Relaxed crystal structures

Y2MgZn2 (I4/mmm), relaxed in r2SCAN:
{"group": "I4/mmm", "cell": {"a": 3.683, "c": 16.815}, "sites": [["Mg", "2a", 0, 0, 0], ["Y", "4e", 0, 0, 0.3881], ["Zn", "4e", 0, 0, 0.208]]}

Y2MgZn2 (P4/mbm), relaxed in r2SCAN:
{"group": "P4/mbm", "cell": {"a": 7.658, "c": 3.97}, "sites": [["Mg", "2a", 0, 0, 0], ["Y", "4h", 0.1698, 0.6698, 0.5], ["Zn", "4g", 0.3754, 0.8754, 0]]}

Y2Mg2In (I4/mmm), relaxed in r2SCAN:
{"group": "I4/mmm", "cell": {"a": 3.525, "c": 21.044}, "sites": [["In", "2a", 0, 0, 0], ["Y", "4e", 0, 0, 0.4009], ["Mg", "4e", 0, 0, 0.2078]]}

Y2Mg2Zn (I4/mmm), relaxed in r2SCAN:
{"group": "I4/mmm", "cell": {"a": 3.595, "c": 19.116}, "sites": [["Zn", "2a", 0, 0, 0], ["Y", "4e", 0, 0, 0.4108], ["Mg", "4e", 0, 0, 0.2065]]}

LiY2Zn2 (P4/mbm), relaxed in r2SCAN:
{"group": "P4/mbm", "cell": {"a": 7.704, "c": 3.912}, "sites": [["Li", "2a", 0, 0, 0], ["Y", "4h", 0.1663, 0.6663, 0.5], ["Zn", "4g", 0.3717, 0.8717, 0]]}

Y2Zn2Al (Immm), relaxed in PBE:
{"group": "Immm", "cell": {"a": 9.109, "b": 5.578, "c": 4.268}, "sites": [["Al", "2a", 0, 0, 0], ["Y", "4f", 0.2055, 0.5, 0], ["Zn", "4h", 0, 0.272, 0.5]]}

Y2MgSn2 (P4/mbm), relaxed in PBE:
{"group": "P4/mbm", "cell": {"a": 7.689, "c": 4.501}, "sites": [["Mg", "2a", 0, 0, 0], ["Y", "4h", 0.1738, 0.6738, 0.5], ["Sn", "4g", 0.3682, 0.8682, 0]]}

CaY2Sn2 (P4/mbm), relaxed in PBE:
{"group": "P4/mbm", "cell": {"a": 8.065, "c": 4.478}, "sites": [["Ca", "2a", 0, 0, 0], ["Y", "4h", 0.1735, 0.6735, 0.5], ["Sn", "4g", 0.3729, 0.8729, 0]]}

Y2Zn2In (P4/mbm), relaxed in PBE:
{"group": "P4/mbm", "cell": {"a": 7.285, "c": 4.339}, "sites": [["In", "2a", 0, 0, 0], ["Y", "4h", 0.1724, 0.6724, 0.5], ["Zn", "4g", 0.3766, 0.8766, 0]]}
